Relaxed structures from a DFT study of one Cd atom on free-standing monolayer 1H-TaS2 with one S vacancy in the upper face

They can include metastable forms and reference structures, such as a clean host or a free molecule. Learned potentials proposed many of the starting structures, and made any amorphous part.

A slab (CdS31Ta16), relaxed in rev-vdW-DF2:
48
Lattice="13.3021 0 0 -6.6511 11.52 0 0 0 17" pbc="T T F"
S 1.627 2.885 6.613
S 11.598 2.89 6.606
S 4.932 8.609 6.612
S 8.297 8.61 6.61
S -3.343 11.49 6.611
S 3.262 11.492 6.606
S 4.963 2.872 6.655
S 8.256 2.874 6.655
S -0.032 5.728 6.652
S 3.297 5.737 6.71
S 6.611 5.726 6.654
S 9.934 5.74 6.706
S -1.71 8.628 6.656
S 1.64 8.625 6.652
S -0.039 11.508 6.706
S 6.61 11.505 6.812
Ta 1.737 0.997 8.147
Ta 11.489 1.007 8.139
Ta 6.621 9.458 8.144
Ta 4.909 0.977 8.228
Ta 8.326 0.975 8.226
Ta -0.034 3.795 8.206
Ta 3.297 3.763 8.232
Ta 6.611 3.823 8.234
Ta 9.935 3.762 8.226
Ta -1.656 6.714 8.228
Ta 1.595 6.72 8.231
Ta 5.007 6.724 8.232
Ta 8.225 6.72 8.227
Ta -0.026 9.538 8.228
Ta -3.378 9.591 8.208
Ta 3.313 9.593 8.206
S 1.597 2.84 9.793
S 11.626 2.842 9.79
S 4.962 2.868 9.814
S 8.263 2.87 9.808
S -0.035 5.709 9.795
S 3.295 5.738 9.759
S 6.614 5.73 9.814
S 9.934 5.737 9.752
S -1.724 8.636 9.79
S 1.655 8.636 9.795
S 4.956 8.658 9.793
S 8.274 8.651 9.791
S -3.389 11.489 9.792
S -0.036 11.509 9.753
S 3.318 11.491 9.79
Cd 6.606 11.496 10.394

A slab (CdS31Ta16), relaxed in rev-vdW-DF2:
48
Lattice="13.3021 0 0 -6.6511 11.52 0 0 0 17" pbc="T T F"
Cd -0.031 1.21 5.776
S 1.638 2.889 8.018
S 4.975 2.884 8.04
S 8.261 2.883 8.041
S 11.605 2.891 8.025
S -0.026 5.734 8.044
S 6.618 5.726 8.03
S 4.927 8.608 7.99
S 8.319 8.607 7.993
S -3.328 11.511 8.02
S 3.269 11.512 8.023
S 6.622 -0.001 8.098
S 3.302 5.741 8.091
S 9.943 5.741 8.092
S -1.701 8.635 8.051
S 1.649 8.636 8.051
S 13.273 0.022 8.612
Ta 6.626 9.335 9.549
Ta 4.936 1.004 9.631
Ta 8.313 1.006 9.632
Ta 1.879 1.077 9.628
Ta 11.368 1.079 9.634
Ta -0.023 3.822 9.607
Ta 3.323 3.78 9.63
Ta 6.619 3.835 9.621
Ta 9.916 3.776 9.629
Ta -1.661 6.716 9.619
Ta 1.613 6.72 9.621
Ta 5.018 6.715 9.616
Ta 8.226 6.709 9.614
Ta -3.351 9.591 9.61
Ta -0.024 9.562 9.624
Ta 3.309 9.593 9.61
S 9.94 5.753 11.149
S -1.66 2.879 11.222
S 1.603 2.874 11.224
S 4.975 2.887 11.213
S 8.263 2.886 11.212
S -0.027 5.732 11.187
S 6.619 5.739 11.204
S 3.304 5.753 11.154
S -1.707 8.634 11.185
S 1.655 8.636 11.186
S 4.961 8.66 11.188
S 8.287 8.657 11.183
S -3.351 11.482 11.221
S -0.03 11.511 11.158
S 3.29 11.482 11.223

A slab (CdS31Ta16), relaxed in rev-vdW-DF2:
48
Lattice="13.3021 0 0 -6.6511 11.52 0 0 0 17" pbc="T T F"
Cd 5.555 10.892 5.773
S 1.653 2.915 7.992
S 4.995 2.891 8.032
S 8.278 2.89 8.044
S 11.611 2.899 8.025
S 6.634 5.735 8.043
S 1.665 8.641 8.046
S 4.96 8.623 8.02
S 8.313 8.612 8.022
S -3.301 11.497 7.994
S 3.291 11.508 8.027
S 6.644 0.004 8.095
S -0.011 5.739 8.053
S 3.322 5.755 8.094
S 9.956 5.752 8.1
S -1.685 8.641 8.053
S 6.61 11.499 8.62
Ta 4.947 1.007 9.616
Ta 8.331 1.011 9.632
Ta 1.874 1.08 9.55
Ta 11.392 1.103 9.636
Ta -0.009 3.823 9.612
Ta 3.338 3.782 9.618
Ta 6.632 3.836 9.624
Ta 9.929 3.784 9.634
Ta -1.649 6.724 9.626
Ta 1.63 6.729 9.623
Ta 5.032 6.717 9.632
Ta 8.242 6.707 9.633
Ta 6.651 9.317 9.63
Ta -3.338 9.592 9.611
Ta -0.003 9.565 9.621
Ta 3.322 9.594 9.609
S 6.632 0 11.151
S -1.656 2.896 11.226
S 1.625 2.859 11.189
S 4.984 2.884 11.206
S 8.276 2.886 11.215
S -0.007 5.734 11.188
S 3.313 5.747 11.156
S 6.631 5.734 11.217
S 9.963 5.756 11.16
S -4.975 8.645 11.222
S -1.687 8.646 11.187
S 1.665 8.642 11.19
S 4.956 8.66 11.227
S -3.361 11.5 11.185
S 3.32 11.484 11.224

A slab (CdS31Ta16), relaxed in rev-vdW-DF2:
48
Lattice="13.3021 0 0 -6.6511 11.52 0 0 0 17" pbc="T T F"
Cd 13.299 0.001 6.608
S 6.649 0.009 7.246
S -1.642 2.863 7.208
S 1.631 2.86 7.205
S 4.996 2.888 7.184
S 8.297 2.89 7.19
S -0.001 5.729 7.202
S 6.648 5.749 7.185
S 3.33 5.757 7.239
S 9.967 5.757 7.245
S -4.993 8.67 7.207
S -1.69 8.655 7.208
S 1.69 8.657 7.203
S 4.99 8.677 7.207
S -3.354 11.508 7.206
S 3.352 11.51 7.209
Ta 4.943 0.997 8.771
Ta 8.36 0.996 8.773
Ta 0 3.815 8.791
Ta 3.332 3.782 8.766
Ta 6.645 3.842 8.765
Ta 9.969 3.782 8.772
Ta -1.623 6.733 8.77
Ta 1.628 6.739 8.766
Ta 5.041 6.743 8.767
Ta 8.26 6.739 8.771
Ta -3.344 9.61 8.79
Ta 0.008 9.558 8.77
Ta 3.347 9.612 8.793
Ta 1.771 1.017 8.852
Ta 11.524 1.029 8.86
Ta 6.657 9.476 8.855
S 13.294 0.004 10.184
S 6.647 0.008 10.292
S 4.997 2.892 10.344
S 8.29 2.894 10.344
S 0.002 5.748 10.345
S 6.645 5.745 10.345
S 3.331 5.756 10.288
S 9.968 5.759 10.293
S -1.676 8.647 10.342
S 1.673 8.644 10.346
S -1.67 2.911 10.392
S 1.66 2.905 10.385
S -4.97 8.629 10.388
S 4.965 8.628 10.387
S -3.309 11.509 10.387
S 3.296 11.511 10.392
